Relaxed point defects in HfZr5N4 (C2/m)

Each is one defect in a periodic cell, named by the atoms that it adds and removes. Nearby atoms may have rearranged, and its site needn't be the most stable one. Unless it was free, the lattice is the bulk crystal's, which may come from another functional.

One interstitial He atom (HeHf2N8Zr10), relaxed in r2SCAN with the lattice free:
21
Lattice="0.0022 -6.5113 0.0069 -7.1029 4.8859 -0.0683 1.473 3.2619 -6.3422" pbc="T T T"
Hf 1.347 0.012 -6.242
Hf 1.357 3.257 -6.236
N -3.565 4.889 -5.801
N -3.56 1.639 -5.741
Zr -1.215 1.635 -5.341
Zr -1.279 -1.619 -5.24
N 0.959 -1.628 -4.699
N 0.963 1.638 -4.708
Zr -3.963 3.342 -4.251
Zr -3.965 -0.069 -4.25
He -2.858 1.631 -3.573
Zr 0.593 -3.255 -3.055
Zr 0.602 0.002 -3.06
Zr -2.01 -1.629 -1.981
Zr -1.95 1.629 -1.879
N 0.237 -4.889 -1.406
N 0.228 -1.624 -1.441
Zr -4.617 0.005 -0.93
Zr -4.619 3.248 -0.935
N -2.309 -3.26 -0.405
N -2.305 0.002 -0.407

One interstitial B atom (BHf8N32Zr40), relaxed in r2SCAN with the lattice free:
81
Lattice="14.0398 0 0.0132 -12.532 -6.5202 -6.3611 -12.532 6.5202 -6.3611" pbc="T T T"
N -22.905 -0.007 -12.224
Zr -20.617 0.038 -11.724
N -18.364 0.002 -11.166
Zr -9.197 -1.648 -10.679
Zr -16.158 -0.013 -10.671
Zr -9.205 1.628 -10.703
B -7.001 1.628 -10.044
Zr -18.776 -1.666 -9.542
Zr -11.786 -0.003 -9.544
Zr -4.787 1.628 -9.535
Zr -7.357 -3.249 -8.421
Zr -14.409 -1.63 -8.419
Zr -7.335 0.02 -8.397
Zr -14.391 1.628 -8.413
Zr -7.335 3.237 -8.397
N -12.205 -4.892 -7.919
N -5.149 -3.257 -7.898
N -12.189 -1.628 -7.917
N -5.138 0 -7.892
N -12.186 1.628 -7.916
N -5.138 3.256 -7.892
N -12.189 4.885 -7.917
Zr -9.974 -4.892 -7.383
Zr -9.954 -1.627 -7.358
Zr -9.954 4.883 -7.358
Zr -2.932 -3.262 -7.334
Zr -2.93 -0.008 -7.337
Zr -9.976 1.628 -7.315
Zr -2.93 3.264 -7.337
N -7.685 -4.892 -6.876
N -0.673 -3.259 -6.872
N -7.69 -1.632 -6.874
N -0.663 0 -6.875
N -7.682 1.628 -6.867
N -0.663 3.256 -6.875
N -7.69 4.889 -6.874
Hf -5.497 -4.892 -6.382
Hf -12.552 -3.261 -6.385
Hf -5.51 -1.634 -6.351
Hf -12.535 -0.003 -6.37
Hf -12.535 3.259 -6.37
Hf -5.51 4.89 -6.351
Hf -5.504 1.628 -6.32
N -10.372 -3.256 -5.863
N -3.332 1.628 -5.853
N -3.346 -4.892 -5.837
N -3.332 -1.634 -5.841
N -10.359 -0.002 -5.849
N -10.359 3.259 -5.849
N -3.332 4.89 -5.841
Zr -1.074 -4.892 -5.379
Zr -8.085 -3.302 -5.363
Zr -1.062 -1.628 -5.378
Zr -8.088 -0.013 -5.357
Zr -1.066 1.628 -5.375
Zr -8.088 3.269 -5.357
Zr -1.062 4.885 -5.378
N 1.111 -4.892 -4.82
N -5.832 -3.265 -4.805
N 1.142 -1.632 -4.817
N -5.842 -0.007 -4.806
N 1.145 1.628 -4.815
N -5.842 3.263 -4.806
N 1.142 4.889 -4.817
Zr -3.626 -3.251 -4.31
Zr 3.335 -1.616 -4.317
Zr -3.62 0 -4.31
Zr 3.349 1.628 -4.289
Zr -3.62 3.257 -4.31
Zr 0.746 -3.26 -3.183
Zr -6.244 -1.597 -3.181
Zr 0.736 0 -3.18
Zr -6.249 1.628 -3.184
Zr 0.736 3.256 -3.18
Zr -1.877 -1.633 -2.058
Zr 5.175 -0.014 -2.06
Zr -1.882 1.628 -2.06
N 7.383 -0.007 -1.537
Zr 9.6 -0.002 -0.973
N 11.859 -0.005 -0.511
Hf -0.02 -0.003 -0.024

One interstitial C atom (CHf8N32Zr40), relaxed in r2SCAN with the lattice free:
81
Lattice="14.0444 0 0.0263 -12.542 -6.51 -6.3598 -12.542 6.51 -6.3598" pbc="T T T"
N -22.905 -0.007 -12.218
Zr -20.633 0.049 -11.704
N -18.385 0.003 -11.168
Zr -9.206 -1.656 -10.666
Zr -16.177 -0.01 -10.666
Zr -9.171 1.624 -10.673
C -6.995 1.624 -10.046
Zr -18.791 -1.673 -9.549
Zr -11.77 -0.003 -9.537
Zr -4.834 1.624 -9.537
Zr -7.362 -3.242 -8.419
Zr -14.405 -1.632 -8.424
Zr -7.338 0.035 -8.426
Zr -14.387 1.624 -8.423
Zr -7.338 3.213 -8.426
N -12.203 -4.886 -7.917
N -5.148 -3.254 -7.894
N -12.189 -1.628 -7.915
N -5.144 0.006 -7.898
N -12.185 1.624 -7.918
N -5.144 3.243 -7.898
N -12.189 4.877 -7.915
Zr -9.97 -4.886 -7.385
Zr -9.947 -1.622 -7.36
Zr -9.947 4.87 -7.36
Zr -2.928 -3.259 -7.331
Zr -2.929 -0.009 -7.343
Zr -9.975 1.624 -7.312
Zr -2.929 3.258 -7.343
N -7.688 -4.886 -6.871
N -0.664 -3.256 -6.86
N -7.69 -1.632 -6.874
N -0.658 -0.001 -6.868
N -7.682 1.624 -6.88
N -0.658 3.249 -6.868
N -7.69 4.88 -6.874
Hf -5.499 -4.886 -6.388
Hf -12.545 -3.26 -6.383
Hf -5.513 -1.631 -6.357
Hf -12.535 -0.005 -6.374
Hf -12.535 3.253 -6.374
Hf -5.513 4.879 -6.357
Hf -5.505 1.624 -6.318
N -10.363 -3.255 -5.858
N -10.358 -0.004 -5.852
N -3.335 1.624 -5.86
N -10.358 3.252 -5.852
N -3.347 -4.886 -5.836
N -3.336 -1.633 -5.842
N -3.336 4.882 -5.842
Zr -1.069 -4.886 -5.366
Zr -1.064 -1.629 -5.371
Zr -8.087 -0.016 -5.366
Zr -1.07 1.624 -5.372
Zr -8.087 3.264 -5.366
Zr -1.064 4.878 -5.371
Zr -8.091 -3.311 -5.344
N 1.132 -4.886 -4.809
N -5.843 -3.265 -4.808
N 1.143 -1.632 -4.811
N -5.842 -0.009 -4.814
N 1.142 1.624 -4.81
N -5.842 3.257 -4.814
N 1.143 4.88 -4.811
Zr -3.635 -3.252 -4.307
Zr 3.336 -1.606 -4.306
Zr -3.621 -0.003 -4.31
Zr 3.352 1.624 -4.28
Zr -3.621 3.251 -4.31
Zr 0.772 -3.259 -3.177
Zr -6.249 -1.589 -3.189
Zr 0.749 -0.001 -3.175
Zr -6.259 1.624 -3.196
Zr 0.749 3.249 -3.175
Zr -1.863 -1.629 -2.064
Zr 5.18 -0.02 -2.059
Zr -1.871 1.624 -2.066
N 7.394 -0.008 -1.534
Zr 9.614 -0.003 -0.972
N 11.878 -0.005 -0.5
Hf -0.003 -0.002 -0.023

One interstitial O atom (Hf8N32OZr40), relaxed in r2SCAN with the lattice free:
81
Lattice="14.0403 0 0.0452 -12.5469 -6.4987 -6.3662 -12.5469 6.4987 -6.3662" pbc="T T T"
N -22.914 0 -12.207
Zr -20.647 0.014 -11.709
N -18.419 0.007 -11.162
Zr -9.21 -1.645 -10.626
Zr -16.202 0.002 -10.637
Zr -9.21 1.621 -10.625
O -6.996 1.621 -10.035
Zr -11.8 -3.253 -9.519
Zr -4.775 -1.667 -9.499
Zr -11.779 -0.001 -9.516
Zr -4.815 1.621 -9.493
Zr -11.779 3.244 -9.516
Zr -7.381 -3.239 -8.398
Zr -14.412 -1.63 -8.413
Zr -7.368 0.005 -8.413
Zr -14.401 1.621 -8.419
Zr -7.368 3.238 -8.413
N -12.206 -4.877 -7.904
N -5.163 -3.254 -7.87
N -12.199 -1.626 -7.897
N -5.169 0.01 -7.878
N -12.197 1.621 -7.901
N -5.169 3.232 -7.878
N -12.199 4.869 -7.897
Zr -9.968 -4.877 -7.362
Zr -2.941 -3.253 -7.309
Zr -9.961 -1.615 -7.344
Zr -2.941 -0.005 -7.329
Zr -9.97 1.621 -7.317
Zr -2.941 3.248 -7.329
Zr -9.961 4.858 -7.344
N -7.698 -1.634 -6.852
N -7.686 1.621 -6.864
N -7.698 4.877 -6.852
N -7.699 -4.877 -6.85
N -0.671 -3.252 -6.829
N -0.671 -0.002 -6.834
N -0.671 3.245 -6.834
Hf -5.512 -4.877 -6.366
Hf -12.545 -3.253 -6.366
Hf -12.545 6.495 -6.366
Hf -5.517 -1.626 -6.338
Hf 1.496 -0.004 -6.316
Hf -5.516 1.621 -6.3
Hf 1.496 3.247 -6.316
Hf -5.517 4.868 -6.338
N -3.357 -4.877 -5.816
N -10.367 -3.256 -5.84
N -3.351 -1.631 -5.821
N -10.37 -0.005 -5.84
N -3.347 1.621 -5.839
N -10.37 3.248 -5.84
N -3.351 4.873 -5.821
Zr -8.1 -0.01 -5.359
Zr -8.1 3.252 -5.359
Zr -1.078 -4.877 -5.336
Zr -8.1 -3.27 -5.342
Zr -1.082 -1.629 -5.342
Zr -1.083 1.621 -5.345
Zr -1.082 4.872 -5.342
N 1.138 -4.877 -4.781
N -5.872 -3.263 -4.796
N 1.13 -1.628 -4.781
N -5.857 -0.009 -4.801
N 1.135 1.621 -4.782
N -5.857 3.252 -4.801
N 1.13 4.87 -4.781
Zr -3.655 -3.258 -4.271
Zr 3.337 -1.611 -4.26
Zr -3.633 -0.007 -4.285
Zr 3.348 1.621 -4.261
Zr -3.633 3.25 -4.285
Zr 0.747 -0.003 -3.152
Zr -6.267 1.621 -3.185
Zr 7.772 -1.589 -3.133
Zr -1.871 1.621 -2.051
Zr -1.865 -1.626 -2.047
Zr 5.166 -0.017 -2.031
N 7.384 -0.002 -1.504
Zr 9.606 -0.003 -0.942
N 11.875 -0.004 -0.462
